Relaxed structures: Fm-3m Pt(110) on I41/a SrMoO4(001)

8 cells of Pt(110) on 3 of SrMoO4(001), with [001] along [110]; the film is strained by +2.8% and −3.1% in the plane and +0.7% along its normal. The learned potential PET-MAD placed the film on the substrate, for up to three pairs of terminations. DFT then relaxed up to 6 Å on each side of the interface, with the rest of the substrate held and the rest of the film rigid, and the same atoms of each slab alone.

The interface (Mo21O84Pt72Sr21), relaxed in r2SCAN+rVV10:
198
Lattice="5.3917 5.3917 0 -10.7834 5.3917 0 0 0 46.08" pbc="T T F"
O -0.838 1.185 6.768
O -4.559 4.214 6.765
O 0.833 4.214 6.765
O -6.23 6.576 6.768
O -0.838 6.576 6.768
O -4.559 9.606 6.765
Sr -2.7 2.696 7.735
Sr 2.691 2.696 7.735
Sr -2.7 8.088 7.735
Mo -0.003 0.002 7.755
Mo -5.395 5.394 7.755
Mo -0.003 5.394 7.755
O -6.684 4.542 8.674
O -1.292 4.542 8.674
O 4.1 4.542 8.674
O -9.496 6.241 8.676
O -4.104 6.241 8.676
O 1.288 6.241 8.676
O -1.272 1.903 9.694
O -4.122 3.488 9.695
O 1.27 3.488 9.695
O -6.663 7.295 9.694
O -1.272 7.295 9.694
O -4.122 8.88 9.695
Mo -0.001 2.695 10.652
Sr -8.09 5.392 10.661
Sr -2.698 5.392 10.661
Sr 2.694 5.392 10.661
Mo -5.393 8.087 10.652
Mo -0.001 8.087 10.652
O 0.76 1.437 11.641
O -6.153 3.954 11.64
O -0.762 3.954 11.64
O -4.631 6.829 11.641
O 0.76 6.829 11.641
O -6.153 9.346 11.64
O -1.934 1.424 12.662
O -3.457 3.968 12.662
O 1.934 3.968 12.662
O -7.326 6.816 12.662
O -1.934 6.816 12.662
O -3.457 9.359 12.662
Sr 0 0 13.642
Mo -2.696 2.696 13.642
Mo 2.696 2.696 13.642
Sr -5.392 5.392 13.642
Sr 0 5.392 13.642
Mo -2.696 8.088 13.642
O 1.424 1.935 14.622
O -6.816 3.457 14.622
O -1.424 3.457 14.622
O -3.968 7.326 14.622
O 1.424 7.326 14.622
O -6.816 8.849 14.622
O -1.424 0.761 15.635
O -3.968 4.63 15.635
O 1.424 4.63 15.635
O -6.816 6.153 15.635
O -1.424 6.153 15.635
O -3.968 10.022 15.635
Sr -5.392 2.696 16.615
Sr 0 2.696 16.615
Mo -8.087 5.392 16.615
Mo -2.696 5.392 16.615
Mo 2.696 5.392 16.615
Sr -5.392 8.088 16.615
O -7.326 4.12 17.595
O -1.935 4.12 17.595
O 3.457 4.12 17.595
O -8.849 6.663 17.595
O -3.457 6.663 17.595
O 1.934 6.663 17.595
O -0.761 1.272 18.608
O -4.63 4.12 18.608
O 0.761 4.12 18.608
O -6.153 6.663 18.608
O -0.761 6.663 18.608
O -4.63 9.512 18.608
Mo 0 0 19.588
Sr -2.696 2.696 19.588
Sr 2.696 2.696 19.588
Mo -5.392 5.392 19.588
Mo 0 5.392 19.588
Sr -2.696 8.088 19.588
O -6.663 4.63 20.569
O -1.272 4.63 20.569
O 4.12 4.63 20.569
O -9.512 6.153 20.569
O -4.12 6.153 20.569
O 1.272 6.153 20.569
O -1.216 1.916 21.552
O 1.21 3.456 21.579
O -6.601 7.327 21.579
O -4.176 8.867 21.552
O -4.123 3.45 21.655
O -1.269 7.333 21.655
Sr -8.048 5.425 22.508
Sr 2.656 5.358 22.508
Mo -5.392 2.696 22.639
Mo -0.014 2.683 22.6
Sr -2.696 5.391 22.605
Mo -5.377 8.1 22.6
O 0.884 1.465 23.554
O -6.173 3.951 23.625
O -0.841 3.954 23.552
O -4.55 6.829 23.552
O 0.782 6.832 23.625
O -6.275 9.318 23.554
O -1.724 1.397 24.229
O -3.668 9.386 24.23
O 1.779 3.991 24.462
O -7.17 6.792 24.46
O -3.469 3.95 24.699
O -1.923 6.833 24.698
Mo -2.518 2.564 25.328
Mo 2.696 2.695 25.292
Mo -2.875 8.217 25.327
Sr -0.001 0 25.494
Sr -5.334 5.391 25.64
Sr -0.059 5.39 25.64
O -1.152 3.151 26.321
O -4.239 7.629 26.322
O 1.568 1.812 26.358
O -7.296 3.919 26.35
O 1.905 6.86 26.35
O -6.959 8.968 26.358
Pt -2.696 5.388 28.331
Pt 1.352 1.354 28.38
Pt -0.727 3.394 28.36
Pt -7.374 4.659 28.352
Pt 1.982 6.117 28.352
Pt -4.665 7.383 28.36
Pt 0 8.084 28.395
Pt -6.744 9.423 28.38
Pt -1.026 1.012 29.584
Pt -3.059 3.06 29.638
Pt 1.665 3.728 29.581
Pt -5.026 5.038 29.596
Pt -0.366 5.738 29.596
Pt -7.057 7.049 29.581
Pt -2.333 7.716 29.638
Pt -4.366 9.764 29.584
Pt -0.672 3.359 30.998
Pt -7.415 4.72 31.004
Pt 2.023 6.056 31.005
Pt -9.434 6.738 31.001
Pt -4.72 7.417 30.998
Pt -6.741 9.429 31.001
Pt -2.696 5.388 31.084
Pt 0 8.084 31.101
Pt -1.005 1 32.416
Pt -3.02 3.019 32.433
Pt 1.684 3.699 32.417
Pt -5.066 5.069 32.416
Pt -0.326 5.707 32.416
Pt -7.076 7.077 32.417
Pt -2.372 7.756 32.433
Pt -4.387 9.775 32.416
Pt -0.674 3.365 33.815
Pt -7.414 4.713 33.815
Pt -2.696 5.387 33.815
Pt 2.022 6.061 33.815
Pt -9.436 6.735 33.815
Pt -4.718 7.409 33.815
Pt 0 8.083 33.815
Pt -6.74 9.431 33.815
Pt -1.011 1.007 35.184
Pt -3.033 3.029 35.184
Pt 1.685 3.703 35.184
Pt -5.055 5.051 35.184
Pt -0.337 5.724 35.184
Pt -7.077 7.072 35.184
Pt -2.359 7.746 35.184
Pt -4.381 9.768 35.184
Pt -0.673 3.367 36.587
Pt -7.412 4.715 36.587
Pt -2.694 5.389 36.587
Pt 2.023 6.063 36.587
Pt -9.434 6.737 36.587
Pt -4.716 7.411 36.587
Pt 0.001 8.085 36.587
Pt -6.738 9.433 36.587
Pt -1.006 1.01 38.069
Pt -3.028 3.032 38.069
Pt 1.69 3.706 38.069
Pt -5.05 5.054 38.069
Pt -0.332 5.728 38.069
Pt -7.072 7.076 38.069
Pt -2.354 7.75 38.069
Pt -4.376 9.771 38.069
Pt -5.386 2.696 39.285
Pt -0.668 3.37 39.285
Pt -7.407 4.718 39.285
Pt -2.69 5.392 39.285
Pt 2.028 6.066 39.285
Pt -9.429 6.74 39.285
Pt -4.712 7.414 39.285
Pt -6.734 9.436 39.285

The strained slab of Fm-3m Pt(110) alone (Pt72), relaxed in r2SCAN+rVV10:
72
Lattice="5.3917 5.3917 0 -10.7834 5.3917 0 0 0 24" pbc="T T F"
Pt -0.675 3.364 6.573
Pt -7.415 4.712 6.573
Pt -2.697 5.386 6.573
Pt 2.02 6.06 6.573
Pt -9.436 6.734 6.573
Pt -4.719 7.408 6.573
Pt -0.001 8.081 6.573
Pt -6.74 9.429 6.573
Pt -1.012 1.005 7.769
Pt -3.034 3.027 7.77
Pt 1.684 3.701 7.769
Pt -5.056 5.048 7.769
Pt -0.338 5.722 7.77
Pt -7.078 7.07 7.77
Pt -2.36 7.745 7.769
Pt -4.382 9.766 7.77
Pt -0.675 3.363 9.255
Pt -7.415 4.711 9.255
Pt -2.697 5.385 9.255
Pt 2.02 6.059 9.255
Pt -9.437 6.733 9.255
Pt -4.719 7.407 9.255
Pt -0.002 8.081 9.255
Pt -6.741 9.429 9.255
Pt -1.013 1.004 10.612
Pt -3.035 3.026 10.613
Pt 1.683 3.7 10.612
Pt -5.056 5.048 10.612
Pt -0.339 5.722 10.613
Pt -7.078 7.07 10.613
Pt -2.361 7.744 10.612
Pt -4.382 9.766 10.613
Pt -0.676 3.363 12.008
Pt -7.415 4.711 12.008
Pt -2.698 5.385 12.008
Pt 2.02 6.059 12.008
Pt -9.437 6.733 12.008
Pt -4.72 7.407 12.008
Pt -0.002 8.081 12.008
Pt -6.742 9.428 12.008
Pt -1.012 1.004 13.378
Pt -3.034 3.026 13.378
Pt 1.683 3.7 13.378
Pt -5.056 5.048 13.378
Pt -0.338 5.722 13.378
Pt -7.078 7.07 13.378
Pt -2.36 7.744 13.378
Pt -4.382 9.765 13.378
Pt -0.674 3.364 14.78
Pt -7.414 4.712 14.78
Pt -2.696 5.386 14.78
Pt 2.022 6.06 14.78
Pt -9.435 6.734 14.78
Pt -4.718 7.408 14.78
Pt 0 8.082 14.78
Pt -6.74 9.43 14.78
Pt -1.008 1.007 16.263
Pt -3.029 3.029 16.263
Pt 1.688 3.703 16.263
Pt -5.051 5.051 16.263
Pt -0.334 5.725 16.263
Pt -7.073 7.073 16.263
Pt -2.355 7.747 16.263
Pt -4.377 9.769 16.263
Pt -5.387 2.693 17.478
Pt -0.669 3.367 17.478
Pt -7.409 4.715 17.478
Pt -2.691 5.389 17.478
Pt 2.026 6.063 17.478
Pt -9.431 6.737 17.478
Pt -4.713 7.411 17.478
Pt -6.735 9.433 17.478
